Relaxed structures: Cmce Ga(001) on P63/mcm Ti5Si3(0001)

3 cells of Ga(001) on 1 of Ti5Si3(0001), with [010] along [11-20]; the film is strained by −1.6% and −3.8% in the plane and +3.3% along its normal. The learned potential PET-MAD placed the film on the substrate, for up to three pairs of terminations. DFT then relaxed up to 6 Å on each side of the interface, with the rest of the substrate held and the rest of the film rigid, and the same atoms of each slab alone.

The interface (Ga36Si15Ti25), relaxed in r2SCAN+rVV10:
76
Lattice="7.44 0 0 -3.72 6.4432 0 0 0 38.4" pbc="T T F"
Si 2.897 0.001 7.002
Si -1.446 2.507 7.004
Si 2.274 3.939 7.005
Ti 5.627 0.003 7.103
Ti 0.911 1.574 7.099
Ti -2.811 4.874 7.103
Ti 3.72 2.148 8.068
Ti -0.001 4.296 8.068
Si 4.505 0 9.487
Ti -0.922 1.597 9.524
Si 1.468 2.542 9.485
Si -2.252 3.9 9.487
Ti 2.799 4.844 9.525
Ti -1.875 6.442 9.521
Ti 3.72 2.148 10.757
Ti 0 4.295 10.756
Si 2.918 0 12.037
Ti 5.58 0 12.037
Ti 0.93 1.611 12.037
Si -1.459 2.527 12.037
Si 2.261 3.916 12.037
Ti -2.79 4.832 12.037
Ti 3.721 2.147 13.313
Ti 0 4.297 13.312
Ti 1.842 0 14.573
Si 4.496 0 14.605
Ti 6.521 1.59 14.572
Si 1.469 2.545 14.595
Si -2.25 3.897 14.598
Ti 2.801 4.854 14.57
Ti 3.719 2.157 15.902
Ti 0 4.286 15.9
Si 5.958 2.565 17.003
Si 2.238 3.879 17.004
Si -0.727 6.442 16.972
Ti 5.576 0 17.078
Ti 0.948 1.592 17.082
Ti -2.773 4.85 17.085
Ti 3.738 2.22 18.583
Ti 0.027 4.223 18.585
Ga 6.524 1.503 19.166
Ga 2.805 4.936 19.165
Ga -1.683 6.442 19.236
Ga 1.327 2.305 20.015
Ga 5.052 4.125 20.01
Ga 0.851 6.441 19.952
Ga 4.167 2.148 21.453
Ga 0.45 4.287 21.454
Ga -3.174 6.438 21.506
Ga 1.941 6.437 22.371
Ga 1.946 2.146 22.517
Ga -1.776 4.284 22.514
Ga 5.61 2.111 23.88
Ga 1.891 4.324 23.884
Ga -1.828 6.436 23.937
Ga 0.491 2.14 24.71
Ga 4.211 4.287 24.71
Ga 0.491 6.435 24.71
Ga 4.213 2.138 26.264
Ga 0.493 4.286 26.264
Ga -3.227 6.434 26.264
Ga 1.88 2.146 27.006
Ga -1.84 4.294 27.006
Ga 1.88 6.442 27.006
Ga 1.803 0 28.648
Ga 5.523 2.148 28.648
Ga 1.803 4.296 28.648
Ga 0.426 2.147 29.31
Ga 4.146 4.294 29.31
Ga 0.426 6.442 29.31
Ga 4.471 2.14 31.199
Ga 0.751 4.288 31.199
Ga -2.969 6.435 31.199
Ga 2.038 2.136 31.43
Ga -1.682 4.283 31.43
Ga 2.038 6.431 31.43

The strained slab of Cmce Ga(001) alone (Ga36), relaxed in r2SCAN+rVV10:
36
Lattice="7.44 0 0 -3.72 6.4432 0 0 0 25.6" pbc="T T F"
Ga 2.066 0.537 6.906
Ga 5.785 2.684 6.902
Ga 2.065 4.832 6.902
Ga 4.516 0.472 6.964
Ga 0.796 2.62 6.963
Ga 4.516 4.767 6.966
Ga 4.117 2.13 8.966
Ga 0.397 4.277 8.966
Ga -3.323 6.425 8.968
Ga 1.767 2.127 9.556
Ga -1.952 4.274 9.558
Ga 1.766 6.422 9.556
Ga 5.63 2.141 11.217
Ga 1.91 4.288 11.217
Ga -1.81 6.437 11.218
Ga 0.512 2.136 11.974
Ga 4.232 4.284 11.974
Ga 0.512 6.431 11.974
Ga 4.235 2.135 13.528
Ga 0.515 4.282 13.528
Ga -3.205 6.43 13.528
Ga 1.901 2.143 14.27
Ga -1.819 4.29 14.27
Ga 1.901 6.438 14.27
Ga 5.544 2.144 15.913
Ga 1.824 4.292 15.913
Ga -1.896 6.44 15.913
Ga 0.447 2.143 16.575
Ga 4.167 4.291 16.575
Ga 0.447 6.438 16.575
Ga 4.493 2.136 18.463
Ga 0.773 4.284 18.463
Ga -2.947 6.432 18.463
Ga 2.059 2.132 18.695
Ga -1.661 4.279 18.695
Ga 2.059 6.427 18.695

The interface (Ga36Si15Ti25), relaxed in r2SCAN+rVV10:
76
Lattice="7.44 0 0 -3.72 6.4432 0 0 0 40.32" pbc="T T F"
Ti 3.716 2.153 7.41
Si 2.938 0.02 8.563
Si 5.954 2.535 8.563
Si 2.268 3.892 8.568
Ti 5.614 0.019 8.795
Ti 0.928 1.572 8.795
Ti 4.617 4.86 8.796
Ti -0.003 4.296 9.74
Ti 3.721 2.148 9.892
Ti 1.859 0.005 11.157
Ti 6.507 1.605 11.156
Si 1.445 2.544 11.182
Si -2.24 3.919 11.182
Ti 2.797 4.831 11.157
Si 0.795 6.422 11.182
Ti 3.719 2.148 12.431
Ti -0.001 4.295 12.434
Si 2.918 0 13.707
Ti 5.58 0 13.707
Ti 0.93 1.611 13.707
Si -1.459 2.527 13.707
Si 2.261 3.916 13.707
Ti -2.79 4.832 13.707
Ti 3.714 2.147 14.982
Ti -0.003 4.296 14.996
Ti 1.83 0.007 16.234
Ti 6.506 1.588 16.232
Ti 2.796 4.844 16.23
Si 1.452 2.551 16.268
Si -2.25 3.901 16.268
Si 0.768 6.433 16.278
Ti 3.707 2.153 17.552
Ti -0.013 4.288 17.655
Si 2.97 0.013 18.679
Ti 0.923 1.592 18.732
Si 5.922 2.558 18.695
Si 2.24 3.873 18.689
Ti -2.793 4.849 18.734
Ti 1.85 6.44 18.741
Ti 3.719 2.149 20.231
Ga 1.829 0.083 20.931
Ga 6.532 1.393 20.859
Ga 2.918 4.91 20.901
Ga 1.212 2.757 21.297
Ga -1.94 3.954 21.287
Ga 0.703 6.266 21.444
Ga 4.143 2.202 22.953
Ga -3.287 6.423 23.109
Ga 0.364 4.312 23.154
Ga 5.535 0.026 23.915
Ga 1.83 2.157 23.899
Ga -1.971 4.3 23.95
Ga 1.883 0.016 25.436
Ga 5.593 2.167 25.405
Ga 1.887 4.307 25.433
Ga 4.196 0.017 26.243
Ga 0.476 2.165 26.243
Ga 4.196 4.313 26.243
Ga 0.478 0.016 27.797
Ga 4.198 2.163 27.797
Ga 0.478 4.311 27.797
Ga 5.585 0.024 28.539
Ga 1.865 2.172 28.539
Ga -1.855 4.319 28.539
Ga 1.788 0.026 30.181
Ga 5.508 2.173 30.181
Ga 1.788 4.321 30.181
Ga 4.13 0.024 30.843
Ga 0.41 2.172 30.843
Ga 4.13 4.32 30.843
Ga 0.736 0.018 32.732
Ga 4.456 2.165 32.732
Ga 0.736 4.313 32.732
Ga 5.742 0.013 32.963
Ga 2.022 2.161 32.963
Ga -1.698 4.309 32.963

The interface (Ga36Si15Ti25), relaxed in r2SCAN+rVV10:
76
Lattice="7.44 0 0 -3.72 6.4432 0 0 0 40.32" pbc="T T F"
Ti 3.717 2.154 7.457
Ti -0.004 4.294 7.457
Si 2.938 0.001 8.631
Si -1.47 2.546 8.637
Si 2.251 3.902 8.634
Ti 5.593 0.002 8.876
Ti 0.925 1.598 8.875
Ti -2.797 4.849 8.875
Ti 3.72 2.147 9.954
Ti -0.001 4.296 9.954
Ti -0.928 1.607 11.255
Si 1.461 2.529 11.295
Si -2.259 3.912 11.296
Ti 2.793 4.834 11.256
Ti -1.861 6.441 11.255
Si 0.801 6.442 11.296
Ti 3.72 2.148 12.532
Ti -0.001 4.295 12.532
Si 2.918 0 13.81
Ti 5.58 0 13.81
Ti 0.93 1.611 13.81
Si -1.459 2.527 13.81
Si 2.261 3.916 13.81
Ti -2.79 4.832 13.81
Ti 3.712 2.147 15.106
Ti 0.004 4.288 15.106
Ti 1.835 0.004 16.329
Ti -0.914 1.591 16.329
Ti 2.799 4.849 16.31
Si 1.473 2.552 16.43
Si 5.191 3.894 16.387
Si 0.777 6.442 16.386
Ti 3.733 2.137 17.728
Ti -0.016 4.303 17.728
Si 2.276 3.944 18.727
Si 2.866 0.002 18.782
Si -1.433 2.485 18.781
Ti 4.66 4.795 18.91
Ti 1.821 6.434 18.909
Ti 0.959 1.664 18.99
Ga 3.697 2.149 20.461
Ga 0.005 4.28 20.462
Ga 3.696 6.406 20.844
Ga 1.197 2.079 21.614
Ga 4.909 4.185 21.563
Ga 1.166 6.347 21.563
Ga 3.027 0.895 23.061
Ga -0.743 3.072 23.061
Ga 3.017 5.231 23.126
Ga 5.566 1.052 23.907
Ga 1.846 3.204 23.862
Ga -1.877 5.349 23.907
Ga 3.667 2.072 25.41
Ga -0.044 4.215 25.41
Ga 3.676 6.373 25.431
Ga 1.11 1.931 26.195
Ga 4.83 4.079 26.195
Ga 1.11 6.227 26.195
Ga 2.97 0.86 27.749
Ga -0.75 3.008 27.749
Ga 2.97 5.155 27.749
Ga 5.53 0.983 28.491
Ga 1.81 3.131 28.491
Ga -1.91 5.279 28.491
Ga 3.633 1.989 30.133
Ga -0.087 4.137 30.133
Ga 3.633 6.285 30.133
Ga 1.083 1.871 30.795
Ga 4.803 4.019 30.795
Ga 1.083 6.167 30.795
Ga 3.1 1.083 32.684
Ga -0.62 3.23 32.684
Ga 3.1 5.378 32.684
Ga 5.599 1.125 32.915
Ga 1.879 3.273 32.915
Ga -1.841 5.42 32.915
